Relaxed point defects in Zr7Ni8Sb4Sn4 (I-4m2)

Each is one defect in a periodic cell, named by the atoms that it adds and removes. Nearby atoms may have rearranged, and its site needn't be the most stable one. Unless it was free, the lattice is the bulk crystal's, which may come from another functional.

Zr in place of one Ni atom (Ni31Sb16Sn16Zr29, charge -4), loosely relaxed in r2SCAN+rVV10:
92
Lattice="-8.5649 -8.5649 0 8.5649 -8.5649 0 0 0 12.1379" pbc="T T T"
Sb 2.056 -15.064 0.016
Zr 4.279 -12.839 -0.001
Sb 2.059 -10.617 0.004
Sb 6.497 -10.631 0.009
Zr 4.288 -8.565 0.017
Sb 2.059 -6.513 0.005
Sb 6.499 -6.499 0.005
Zr -0.002 -4.296 -0.001
Zr 4.278 -4.291 -0.001
Sb 2.053 -2.06 0.022
Ni -2.149 -12.844 1.463
Ni 2.149 -12.83 1.481
Ni -6.356 -8.56 1.535
Ni -2.2 -8.561 1.53
Ni 2.209 -8.565 1.541
Ni 6.354 -8.564 1.545
Ni -2.149 -4.284 1.468
Ni 2.146 -4.296 1.482
Sn -8.56 -8.563 2.936
Sn 0.004 -8.564 2.919
Sn -0.004 -12.833 3.022
Zr -6.419 -10.7 3.05
Zr -2.129 -10.696 3.014
Zr 2.152 -10.695 3.036
Zr 6.426 -10.698 3.041
Sn -4.282 -8.56 3.024
Sn 4.284 -8.563 3.037
Zr -2.132 -6.429 3.017
Zr 2.148 -6.432 3.034
Zr 6.417 -6.426 3.032
Sn -0.004 -4.287 3.029
Sn 4.292 -12.832 3.115
Zr -6.422 -6.423 3.056
Sn 4.292 -4.294 3.109
Ni -0.046 -14.934 4.538
Ni -4.206 -10.687 4.458
Ni 4.277 -10.637 4.52
Ni 4.267 -6.487 4.516
Ni -4.216 -6.438 4.468
Ni 0.015 -10.689 4.577
Ni 0.012 -6.437 4.575
Ni -0.027 -2.178 4.552
Sb 2.296 -14.735 6.012
Zr -4.139 -8.555 6.027
Sb 2.328 -2.47 5.983
Sb -2.277 -14.84 6.065
Zr 0.008 -12.845 6.071
Sb -2.203 -10.812 6.055
Sb 2.215 -10.756 6.067
Zr -0.002 -8.565 6.06
Zr 4.283 -8.564 6.061
Zr 8.422 -8.509 6.101
Sb 2.209 -6.385 6.067
Sb -2.204 -6.309 6.056
Zr 0.005 -4.286 6.073
Sb -2.245 -2.259 6.067
Zr -6.538 -8.622 7.289
Ni -2.082 -12.828 7.623
Ni 2.075 -12.75 7.623
Ni -2.078 -8.562 7.56
Ni 2.124 -8.569 7.554
Ni 6.343 -8.557 7.565
Ni 2.075 -4.401 7.632
Ni -2.084 -4.29 7.623
Sn 4.292 -12.819 9.001
Sn 4.297 -4.318 9.004
Zr -2.114 -15.004 9.099
Zr 2.122 -14.89 9.141
Sn -0.021 -12.818 9.106
Zr -2.16 -10.688 9.101
Zr 2.132 -10.694 9.119
Sn -4.339 -8.566 9.096
Sn 4.27 -8.564 9.113
Zr -2.162 -6.439 9.1
Zr 2.131 -6.441 9.123
Sn -0.026 -4.313 9.108
Zr -2.117 -2.122 9.098
Sn -0.005 -8.565 9.211
Zr 2.132 -2.269 9.172
Sn 0 -0.001 9.307
Ni -0.025 -14.883 10.639
Ni -0.001 -10.754 10.607
Ni -0.004 -6.376 10.608
Ni -0.028 -2.247 10.644
Ni -4.271 -10.734 10.685
Ni 4.285 -10.703 10.671
Ni -4.276 -6.398 10.679
Ni 4.286 -6.428 10.673
Zr 0 -12.832 12.136
Sb -2.066 -10.627 12.133
Zr -4.285 -8.564 12.134
Sb -2.07 -6.498 12.132

Zr in place of one Ni atom (Ni31Sb16Sn16Zr29, charge -1, atomic moments summing to 0.8 μB), loosely relaxed in r2SCAN+rVV10:
92
Lattice="-8.5649 -8.5649 0 8.5649 -8.5649 0 0 0 12.1379" pbc="T T T"
Sb -2.078 -15.007 0.005
Sb 2.079 -15.026 0.046
Zr 0.008 -12.771 0.009
Sb -2.062 -10.605 0.006
Zr -4.275 -8.565 -0.001
Sb -2.062 -6.525 0.006
Zr 0.009 -4.359 0.009
Zr -4.277 -4.278 0.001
Zr 4.287 -4.286 0.001
Sb -2.078 -2.122 0.005
Sb 2.079 -2.104 0.046
Ni -2.163 -12.809 1.481
Ni 2.162 -12.811 1.486
Ni -6.343 -8.565 1.51
Ni 2.223 -8.564 1.537
Ni 6.342 -8.565 1.495
Ni -2.163 -4.32 1.481
Ni 2.162 -4.318 1.486
Ni -2.222 -8.565 1.554
Sn 8.56 -8.565 2.72
Sn -0.004 -8.565 2.917
Sn -0.009 -12.79 3.01
Zr 2.155 -10.682 3.038
Zr 6.411 -10.712 3.009
Sn -4.308 -8.565 3.045
Sn 4.294 -8.565 3.027
Zr 2.155 -6.447 3.038
Zr 6.411 -6.418 3.009
Sn -0.009 -4.34 3.01
Zr 2.135 -14.976 3.052
Sn 4.278 -12.849 3.148
Zr -2.167 -10.68 3.05
Zr -2.167 -6.449 3.05
Sn 4.278 -4.28 3.148
Zr 2.136 -2.153 3.052
Ni -0.032 -14.906 4.468
Ni -4.309 -10.639 4.533
Ni 4.294 -10.634 4.518
Ni -4.309 -6.49 4.533
Ni 4.294 -6.495 4.518
Ni -0.031 -2.224 4.468
Ni -0.006 -10.668 4.588
Ni -0.006 -6.461 4.588
Zr 8.436 -8.565 5.666
Sb -2.214 -14.864 6.043
Sb -2.213 -2.266 6.043
Sb 2.165 -14.867 6.091
Zr 0.014 -12.812 6.052
Sb -2.253 -10.761 6.073
Sb 2.233 -10.742 6.055
Zr -4.404 -8.565 6.08
Zr -0.012 -8.565 6.072
Zr 4.364 -8.565 6.064
Sb -2.253 -6.369 6.073
Sb 2.233 -6.387 6.055
Zr 0.014 -4.317 6.052
Sb 2.166 -2.262 6.091
Ni 2.164 -8.565 7.539
Ni -2.054 -12.825 7.602
Ni 2.091 -12.751 7.611
Ni -2.187 -8.565 7.55
Ni 6.602 -8.565 7.561
Ni 2.092 -4.378 7.611
Ni -2.054 -4.305 7.602
Zr -7.184 -8.564 7.786
Sn 4.333 -12.79 8.983
Sn 4.333 -4.34 8.983
Zr -2.062 -14.994 9.071
Sn -0.004 -12.781 9.095
Zr -2.163 -10.679 9.103
Zr 2.16 -10.68 9.104
Sn -4.41 -8.565 9.093
Sn 4.346 -8.565 9.086
Zr -2.163 -6.45 9.103
Zr 2.16 -6.45 9.104
Sn -0.003 -4.349 9.095
Zr -2.062 -2.136 9.071
Zr 2.206 -14.793 9.19
Sn -0.006 -8.565 9.174
Zr 2.206 -2.336 9.19
Sn 8.329 -8.565 10.046
Ni 0.005 -10.727 10.594
Ni 4.316 -10.704 10.647
Ni 0.005 -6.402 10.594
Ni 4.317 -6.425 10.647
Ni 0.012 -14.79 10.683
Ni -4.257 -10.734 10.684
Ni -4.257 -6.396 10.684
Ni 0.012 -2.339 10.683
Sb 2.083 -10.603 12.13
Zr 4.299 -8.565 12.127
Sb 2.083 -6.526 12.13

Ni in place of one Zr atom (Ni33Sb16Sn16Zr27, charge -3, atomic moments summing to 0.9 μB), loosely relaxed in r2SCAN+rVV10:
92
Lattice="-8.5649 -8.5649 0 8.5649 -8.5649 0 0 0 12.1379" pbc="T T T"
Zr -4.251 -12.835 0.005
Zr 4.254 -12.835 0.004
Zr -4.26 -8.584 0.004
Zr 4.259 -8.586 0.005
Ni -0.005 -13.764 0.702
Ni -2.186 -12.832 1.503
Ni 2.183 -12.834 1.506
Ni -6.345 -8.586 1.535
Ni -2.206 -8.563 1.534
Ni 2.206 -8.565 1.536
Ni 6.345 -8.587 1.535
Ni -2.15 -4.283 1.475
Ni 2.149 -4.283 1.478
Sn 0 -8.564 2.926
Sn 0 -0.017 2.923
Zr -2.097 -14.977 2.986
Zr 2.096 -14.975 2.986
Zr -6.409 -10.704 3.022
Zr -2.169 -10.69 3.006
Zr 2.168 -10.693 3.005
Zr 6.408 -10.703 3.023
Sn -4.293 -8.551 3.025
Sn 4.29 -8.552 3.025
Zr -2.149 -6.432 3.022
Zr 2.15 -6.431 3.02
Sn -0.002 -4.281 3.027
Sn -0.004 -12.79 3.062
Sn -4.289 -4.287 3.131
Sn 4.288 -4.287 3.133
Ni -4.287 -10.637 4.524
Ni 4.288 -10.637 4.525
Ni -4.293 -6.484 4.512
Ni 4.293 -6.484 4.512
Ni 0.002 -15 4.613
Ni 0 -10.675 4.6
Ni 0.003 -6.422 4.587
Ni 0.003 -2.135 4.584
Zr 0.002 -17.125 6.065
Sb -2.218 -14.904 6.058
Sb 2.216 -14.909 6.059
Zr 0.002 -12.85 6.128
Sb -6.346 -10.78 6.061
Sb -2.215 -10.781 6.07
Sb 2.212 -10.773 6.068
Sb 6.345 -10.782 6.061
Zr -4.281 -8.559 6.052
Zr 0.002 -8.554 6.068
Zr 4.286 -8.558 6.053
Sb -2.229 -6.33 6.054
Sb 2.229 -6.332 6.054
Zr 0.002 -4.278 6.07
Ni -6.43 -8.572 7.532
Ni 6.43 -8.57 7.535
Ni -2.139 -8.542 7.528
Ni 2.138 -8.54 7.526
Ni -2.058 -12.847 7.622
Ni 2.061 -12.847 7.62
Ni -2.071 -4.275 7.6
Ni 2.074 -4.275 7.6
Sn -4.274 -12.839 9
Sn 4.277 -12.839 9
Zr -2.125 -14.976 9.103
Zr 2.126 -14.975 9.102
Zr -2.105 -10.706 9.124
Zr 2.107 -10.709 9.123
Sn -4.28 -8.562 9.099
Sn 4.276 -8.561 9.099
Zr -2.138 -6.406 9.095
Zr 2.138 -6.403 9.095
Sn -0.001 -4.271 9.093
Zr -2.14 -2.144 9.099
Zr 2.142 -2.147 9.101
Sn 0 -8.531 9.19
Sn 0.001 -0.012 9.181
Sn 0 -12.852 9.268
Ni 0.001 -10.681 10.521
Ni 0 -15.002 10.592
Ni -4.261 -6.412 10.649
Ni 4.265 -6.412 10.65
Ni 0 -6.325 10.581
Ni 0.001 -2.211 10.582
Ni -4.285 -10.71 10.658
Ni 4.29 -10.711 10.657
Sb -2.048 -15.079 12.099
Sb 2.046 -15.076 12.098
Sb -1.965 -10.703 12.134
Sb 1.964 -10.703 12.133
Sb -6.496 -10.631 12.129
Sb 6.494 -10.634 12.128
Sb -2.065 -6.496 12.126
Sb 2.063 -6.501 12.126
Zr 0.002 -4.276 12.125

Ni in place of one Sn atom (Ni33Sb16Sn15Zr28, charge -2, atomic moments summing to 1.8 μB), loosely relaxed in r2SCAN+rVV10:
92
Lattice="-8.5649 -8.5649 0 8.5649 -8.5649 0 0 0 12.1379" pbc="T T T"
Sb -2.067 -10.635 -0.001
Zr -4.279 -8.565 0.001
Zr 4.286 -8.569 0.001
Sb 6.498 -6.498 -0.001
Ni -2.148 -12.849 1.465
Ni 2.152 -12.849 1.467
Ni -6.353 -8.572 1.543
Ni -2.206 -8.563 1.539
Ni 2.213 -8.562 1.543
Ni 6.359 -8.57 1.539
Ni -2.149 -4.284 1.471
Ni 2.152 -4.284 1.474
Sn 0.002 -8.567 2.927
Sn 0.001 -0.002 2.928
Sn -0.001 -12.849 3.022
Zr -6.411 -10.7 3.032
Zr -2.141 -10.705 3.033
Zr 2.147 -10.706 3.03
Zr 6.42 -10.699 3.031
Sn -4.28 -8.568 3.033
Sn 4.285 -8.566 3.032
Zr -6.418 -6.427 3.031
Zr -2.145 -6.434 3.031
Zr 2.154 -6.433 3.032
Zr 6.423 -6.428 3.033
Sn 0.001 -4.284 3.029
Sn -4.278 -12.849 3.128
Sn -4.281 -4.284 3.127
Ni -4.282 -10.643 4.521
Ni 4.289 -10.642 4.52
Ni -4.276 -6.491 4.52
Ni 4.283 -6.49 4.521
Ni 0.003 -15.001 4.587
Ni 0.004 -10.697 4.587
Ni 0.004 -6.433 4.587
Ni 0.003 -2.135 4.587
Zr 0.003 -17.122 6.072
Sb -2.216 -14.912 6.068
Sb -6.345 -10.782 6.066
Sb -2.215 -10.787 6.067
Sb 2.221 -10.778 6.064
Zr -4.277 -8.568 6.061
Zr 0.003 -8.575 6.071
Zr 4.288 -8.565 6.061
Sb -6.344 -6.355 6.064
Sb 2.22 -6.35 6.067
Sb -2.217 -6.345 6.064
Zr 0.006 -4.284 6.077
Sb -2.217 -2.223 6.065
Zr 0.012 -12.849 6.167
Ni -6.435 -8.563 7.539
Ni -2.128 -8.561 7.54
Ni 2.129 -8.571 7.54
Ni 6.437 -8.573 7.54
Ni -2.047 -12.849 7.634
Ni 2.082 -12.849 7.589
Ni -2.064 -4.284 7.607
Ni 2.079 -4.284 7.606
Sn -4.278 -12.849 9.002
Sn -4.276 -4.284 8.992
Zr -2.059 -14.925 9.104
Zr 2.045 -14.874 9.106
Ni -0.035 -12.85 9.081
Zr -2.059 -10.773 9.104
Zr 2.044 -10.824 9.106
Sn -4.29 -8.557 9.098
Sn 4.275 -8.576 9.098
Zr -2.134 -6.424 9.101
Zr 2.145 -6.422 9.098
Sn 0.006 -4.284 9.1
Zr -2.134 -2.145 9.101
Zr 2.144 -2.146 9.098
Sn -8.557 -8.567 9.191
Sn 0.008 -8.566 9.191
Ni -0.011 -14.934 10.592
Ni -0.011 -10.762 10.592
Ni 0.003 -6.359 10.593
Ni 0.003 -2.208 10.594
Ni -4.284 -10.716 10.659
Ni 4.281 -10.723 10.657
Ni -4.283 -6.411 10.657
Ni 4.281 -6.417 10.659
Zr 0.014 -12.848 12
Zr -4.271 -12.849 12.127
Zr 4.273 -12.849 12.124
Sb 2.062 -10.626 12.135
Sb -6.502 -6.507 12.135
Sb -2.064 -6.5 12.132
Sb 2.066 -6.503 12.133
Zr 0.005 -4.284 12.123
Sb -2.065 -2.068 12.132
Sb 2.065 -2.065 12.134

Ni in place of one Sn atom (Ni33Sb16Sn15Zr28, charge +1, atomic moments summing to 2.4 μB), relaxed in r2SCAN+rVV10:
92
Lattice="-8.5649 -8.5649 0 8.5649 -8.5649 0 0 0 12.1379" pbc="T T T"
Zr -4.277 -12.849 0.002
Zr 4.274 -12.848 0.02
Sb 6.495 -10.631 0.005
Zr -4.284 -8.572 0.01
Zr 4.28 -8.561 0.01
Sb -2.07 -6.5 0.005
Sb 2.061 -6.5 0.001
Sb 2.061 -2.068 0.001
Ni -2.148 -12.849 1.472
Ni 2.137 -12.849 1.477
Ni -6.366 -8.563 1.539
Ni -2.21 -8.569 1.54
Ni 2.199 -8.569 1.539
Ni 6.355 -8.564 1.54
Ni -2.156 -4.284 1.483
Ni 2.142 -4.284 1.48
Sn -0.009 -8.565 2.936
Sn 8.556 -8.567 2.936
Zr 2.136 -14.992 3.028
Sn -0.009 -12.849 3.036
Zr -6.42 -10.699 3.036
Zr -2.154 -10.703 3.035
Zr 2.136 -10.705 3.028
Zr 6.403 -10.696 3.039
Sn -4.292 -8.564 3.04
Sn 4.272 -8.568 3.04
Zr -2.162 -6.436 3.039
Zr 2.145 -6.433 3.036
Zr 6.411 -6.43 3.035
Sn -0.01 -4.284 3.036
Sn 4.275 -12.849 3.142
Sn 4.274 -4.284 3.138
Ni 4.263 -10.653 4.548
Ni -4.289 -10.643 4.53
Ni -4.302 -6.479 4.549
Ni 4.276 -6.489 4.53
Ni -0.011 -14.988 4.6
Ni -0.011 -10.709 4.6
Ni -0.012 -6.429 4.594
Ni -0.012 -2.138 4.594
Sb -2.221 -14.907 6.066
Sb -2.221 -10.79 6.066
Sb 6.338 -10.783 6.072
Sb 2.176 -10.743 6.059
Zr -4.28 -8.576 6.072
Zr -0.015 -8.565 6.07
Zr 4.285 -8.556 6.071
Zr 8.55 -8.567 6.07
Sb -6.388 -6.39 6.06
Sb -2.227 -6.35 6.071
Sb 2.206 -6.348 6.069
Zr -0.01 -4.284 6.086
Sb 2.205 -2.219 6.069
Zr 0.007 -12.848 6.17
Ni 2.237 -12.849 7.51
Ni -2.055 -12.849 7.628
Ni -6.438 -8.566 7.551
Ni -2.133 -8.575 7.552
Ni 2.127 -8.567 7.55
Ni 6.432 -8.557 7.552
Ni -2.116 -4.284 7.615
Ni 2.084 -4.284 7.613
Sn 4.278 -4.284 9.02
Zr -2.072 -14.923 9.095
Zr 2.106 -14.945 9.098
Ni 0.013 -12.849 9.104
Zr -2.071 -10.775 9.096
Zr 2.106 -10.753 9.097
Zr 6.423 -10.693 9.106
Sn -4.282 -8.575 9.106
Sn 4.283 -8.557 9.106
Zr -2.142 -6.44 9.106
Zr 2.143 -6.424 9.108
Sn -4.276 -4.284 9.075
Sn -0.011 -4.284 9.106
Zr 2.143 -2.144 9.108
Sn 0.002 -8.567 9.185
Sn 0.002 -0.001 9.185
Ni 0.017 -14.909 10.566
Ni 0.017 -10.79 10.565
Ni -0.005 -6.373 10.595
Ni -0.005 -2.194 10.595
Ni -4.275 -10.723 10.657
Ni 4.275 -10.715 10.661
Ni -4.29 -6.418 10.661
Ni 4.289 -6.41 10.657
Zr 0.002 -12.849 12.048
Sb -2.066 -15.059 12.133
Sb 2.068 -15.059 12.136
Sb -2.065 -10.639 12.133
Sb 2.068 -10.638 12.136
Zr -0.002 -4.284 12.128

Ni in place of one Sn atom (Ni33Sb16Sn15Zr28, charge -1, atomic moments summing to 1 μB), loosely relaxed in r2SCAN+rVV10:
92
Lattice="-8.5649 -8.5649 0 8.5649 -8.5649 0 0 0 12.1379" pbc="T T T"
Sb -2.091 -10.657 0.004
Sb 2.084 -10.644 0.002
Sb -6.5 -6.504 0.001
Sb 6.493 -6.494 0.003
Ni -2.145 -12.852 1.466
Ni 2.148 -12.852 1.465
Ni -6.353 -8.57 1.541
Ni -2.199 -8.573 1.526
Ni 2.208 -8.572 1.534
Ni 6.361 -8.57 1.535
Ni -2.145 -4.288 1.466
Ni 2.148 -4.288 1.469
Sn 0.002 -8.57 2.924
Sn 0.002 -0.002 2.927
Sn -0.001 -12.851 3.029
Zr -6.412 -10.701 3.032
Zr -2.141 -10.708 3.04
Zr 2.148 -10.709 3.037
Zr 6.423 -10.701 3.03
Sn -4.278 -8.57 3.029
Sn 4.286 -8.57 3.029
Zr -6.417 -6.43 3.036
Zr -2.145 -6.44 3.028
Zr 2.154 -6.438 3.03
Zr 6.424 -6.432 3.038
Sn 0.001 -4.286 3.026
Sn -4.278 -4.287 3.125
Sn 4.284 -4.286 3.128
Ni -4.282 -10.644 4.521
Ni 4.29 -10.644 4.518
Ni -4.276 -6.492 4.519
Ni 4.283 -6.494 4.519
Ni 0.004 -14.999 4.591
Ni 0.003 -10.701 4.588
Ni 0.003 -6.437 4.582
Ni 0.004 -2.135 4.585
Zr 0.003 -17.12 6.067
Sb -2.217 -14.906 6.07
Sb -2.217 -10.787 6.069
Sb 2.224 -10.779 6.064
Zr -4.28 -8.568 6.06
Zr 0.003 -8.578 6.058
Zr 4.293 -8.566 6.058
Sb -6.342 -6.351 6.07
Sb 2.22 -6.352 6.062
Sb -2.217 -6.347 6.062
Zr 0.007 -4.286 6.073
Sb -2.215 -2.221 6.064
Sb 2.219 -2.218 6.066
Zr 0.013 -12.848 6.169
Ni -6.438 -8.556 7.542
Ni -2.13 -8.565 7.541
Ni 2.133 -8.575 7.54
Ni 6.44 -8.567 7.543
Ni -2.039 -12.841 7.648
Ni 2.081 -12.838 7.597
Ni -2.063 -4.285 7.605
Ni 2.08 -4.286 7.605
Sn -4.272 -4.283 8.988
Sn 4.284 -4.283 8.999
Zr -2.064 -14.92 9.108
Zr 2.043 -14.861 9.111
Ni -0.037 -12.836 9.084
Zr -2.08 -10.761 9.104
Zr 2.07 -10.809 9.106
Sn -4.298 -8.553 9.096
Sn 4.281 -8.573 9.096
Zr -2.142 -6.424 9.099
Zr 2.151 -6.424 9.096
Sn 0.006 -4.291 9.096
Zr -2.132 -2.144 9.097
Zr 2.142 -2.145 9.095
Sn -8.556 -8.56 9.183
Sn 0.009 -8.568 9.153
Ni -0.013 -14.946 10.617
Ni -0.011 -10.685 10.647
Ni 0.003 -6.384 10.592
Ni 0.003 -2.204 10.592
Ni -4.288 -10.717 10.657
Ni 4.284 -10.722 10.652
Ni -4.289 -6.41 10.652
Ni 4.283 -6.417 10.656
Zr 0.013 -12.845 12.028
Zr -4.283 -8.563 12.135
Zr 4.29 -8.567 12.136
Sb -2.067 -6.502 12.13
Sb 2.066 -6.507 12.132
Zr -4.285 -4.288 12.123
Zr 0.005 -4.29 12.114
Zr 4.286 -4.29 12.126
Sb -2.062 -2.07 12.132
Sb 2.061 -2.066 12.134

Ni in place of one Sn atom (Ni33Sb16Sn15Zr28, charge -3, atomic moments summing to 1 μB), relaxed in r2SCAN+rVV10:
92
Lattice="-8.5649 -8.5649 0 8.5649 -8.5649 0 0 0 12.1379" pbc="T T T"
Sb -2.069 -10.627 0.009
Sb 2.059 -10.627 0.008
Zr -4.285 -8.565 0.007
Zr 4.28 -8.568 0.007
Sb -6.506 -6.505 0.007
Sb -2.068 -6.5 0.001
Sb 2.061 -6.502 0.001
Sb 6.496 -6.505 0.009
Sb -2.069 -2.067 0
Sb 2.061 -2.065 0.001
Ni -2.157 -12.849 1.471
Ni 2.15 -12.849 1.47
Ni -2.213 -8.559 1.549
Ni 6.352 -8.574 1.549
Ni -2.153 -4.284 1.476
Ni 2.148 -4.284 1.478
Ni -6.356 -8.573 1.551
Ni 2.208 -8.559 1.551
Sn -0.004 -8.565 2.933
Sn -0.004 -0.003 2.932
Sn -0.005 -12.849 3.022
Zr -6.416 -10.7 3.037
Zr -2.147 -10.706 3.039
Zr 2.142 -10.707 3.036
Zr 6.414 -10.7 3.037
Sn -4.284 -8.565 3.038
Sn 4.28 -8.567 3.038
Zr -6.423 -6.426 3.036
Zr -2.151 -6.432 3.037
Zr 2.149 -6.433 3.038
Zr 6.418 -6.427 3.039
Sn -0.003 -4.284 3.034
Sn 4.278 -12.849 3.129
Sn 4.281 -4.284 3.133
Ni -4.289 -10.641 4.524
Ni 4.286 -10.642 4.524
Ni -4.279 -6.49 4.525
Ni 4.276 -6.491 4.525
Ni -0.002 -15.005 4.588
Ni -0.001 -10.692 4.588
Ni -0.001 -6.432 4.593
Ni -0.001 -2.136 4.593
Zr 0 -17.12 6.078
Sb -2.22 -10.782 6.07
Sb 2.216 -10.78 6.068
Sb 6.345 -10.783 6.071
Zr -4.282 -8.567 6.069
Zr 0 -8.578 6.079
Zr 4.282 -8.566 6.069
Sb -6.349 -6.354 6.069
Sb -2.22 -6.349 6.072
Sb 2.215 -6.35 6.071
Sb 6.345 -6.349 6.07
Zr 0 -4.284 6.083
Sb 2.216 -2.219 6.071
Zr 0.001 -12.848 6.188
Ni -6.44 -8.568 7.543
Ni -2.13 -8.567 7.546
Ni 2.125 -8.566 7.543
Ni 6.434 -8.566 7.545
Ni -2.087 -12.849 7.59
Ni 2.085 -12.849 7.586
Ni -2.07 -4.284 7.61
Ni 2.068 -4.284 7.611
Sn -4.283 -4.284 8.997
Sn 4.279 -4.284 8.998
Zr -2.036 -14.867 9.12
Zr 2.029 -14.864 9.117
Ni 0.004 -12.85 9.089
Zr -2.035 -10.831 9.12
Zr 2.028 -10.834 9.117
Sn -4.287 -8.565 9.104
Sn 4.277 -8.567 9.104
Zr -2.141 -6.425 9.105
Zr 2.137 -6.424 9.105
Sn -0.003 -4.284 9.105
Zr -2.141 -2.143 9.105
Zr 2.137 -2.144 9.105
Sn -0.002 -8.567 9.196
Sn 8.562 -8.565 9.195
Ni -0.007 -14.966 10.619
Ni -0.007 -10.732 10.619
Ni -0.002 -6.357 10.599
Ni -0.002 -2.21 10.599
Ni -4.287 -10.72 10.666
Ni 4.283 -10.721 10.665
Ni -4.281 -6.412 10.665
Ni 4.277 -6.412 10.666
Zr -0.004 -12.849 11.966
Zr -4.271 -12.849 12.129
Zr 4.268 -12.849 12.126
Zr -0.001 -4.283 12.128

Ni in place of one Sb atom (Ni33Sb15Sn16Zr28, charge -1, atomic moments summing to 3.1 μB), loosely relaxed in r2SCAN+rVV10:
92
Lattice="-8.5649 -8.5649 0 8.5649 -8.5649 0 0 0 12.1379" pbc="T T T"
Sb -2.073 -15.052 0.006
Zr 0.093 -12.917 0.019
Sb 2.059 -10.617 0.013
Zr 4.283 -8.574 0.007
Ni -6.395 -6.405 0.004
Zr -4.404 -4.406 0
Ni -2.149 -12.854 1.482
Ni 2.136 -12.792 1.53
Ni -2.231 -8.563 1.532
Ni 2.209 -8.551 1.549
Ni 6.366 -8.569 1.531
Ni -6.423 -8.533 1.479
Ni -2.168 -4.298 1.472
Ni 2.144 -4.285 1.478
Sn -0.002 -17.121 2.946
Zr 2.143 -14.954 2.925
Sn -0.015 -8.56 2.921
Zr -2.161 -10.692 3.023
Zr 6.415 -10.706 3.029
Sn -4.315 -8.557 3.005
Sn 4.288 -8.56 3.035
Zr -2.172 -6.431 3.015
Zr 2.145 -6.43 3.034
Zr 6.422 -6.425 3.036
Sn -0.015 -4.29 3.025
Zr 2.131 -2.136 3.017
Sn -0.017 -12.833 3.052
Sn 4.279 -12.833 3.145
Zr 2.143 -10.681 3.051
Sn 4.277 -4.281 3.132
Ni -4.293 -10.634 4.51
Ni 4.287 -10.63 4.536
Ni -4.296 -6.494 4.509
Ni 4.283 -6.487 4.527
Ni -0.008 -14.995 4.588
Ni -0.007 -10.692 4.601
Ni -0.004 -6.433 4.584
Ni 0 -2.139 4.584
Zr -4.288 -8.563 6.043
Zr 0.006 -12.857 6.091
Sb -2.226 -10.794 6.067
Sb 2.22 -10.795 6.081
Zr -8.558 -8.562 6.064
Zr 0.001 -8.568 6.066
Zr 4.284 -8.565 6.063
Sb -6.353 -6.355 6.067
Sb -2.227 -6.345 6.051
Sb 2.218 -6.348 6.067
Sb 6.345 -6.346 6.074
Zr 0.003 -4.286 6.071
Sb -2.217 -2.219 6.067
Sb 2.218 -2.221 6.059
Ni -6.429 -8.577 7.543
Ni -2.123 -8.576 7.533
Ni 2.133 -8.572 7.548
Ni 6.43 -8.568 7.549
Ni -2.064 -12.861 7.625
Ni 2.072 -12.864 7.625
Ni -2.061 -4.281 7.598
Ni 2.077 -4.284 7.607
Sn -4.267 -4.29 8.985
Sn 4.287 -4.291 8.996
Sn 0.009 -12.88 9.128
Zr -2.125 -10.729 9.112
Zr 2.139 -10.741 9.12
Sn -4.268 -8.582 9.078
Sn 4.275 -8.58 9.105
Zr -2.114 -6.426 9.083
Zr 2.138 -6.422 9.102
Zr 6.432 -6.438 9.119
Sn 0.006 -4.276 9.1
Zr -2.142 -2.152 9.107
Zr 2.146 -2.148 9.101
Sn -8.556 -8.569 9.172
Sn 0.007 -8.582 9.207
Zr -6.389 -6.426 9.213
Ni 0.005 -10.796 10.601
Ni -4.284 -10.716 10.649
Ni -4.225 -6.431 10.603
Ni 0.016 -6.36 10.585
Ni -0.002 -2.193 10.603
Ni 0.033 -15.002 10.655
Ni 4.269 -10.733 10.66
Ni 4.283 -6.422 10.656
Zr -4.275 -12.844 12.136
Sb -6.486 -10.638 12.127
Sb -2.067 -10.638 12.134
Zr -4.341 -8.478 12.115
Sb -2.052 -6.505 12.121
Sb 2.066 -6.5 12.135
Zr -0.005 -4.283 12.127
Sb -2.109 -2.109 12.135
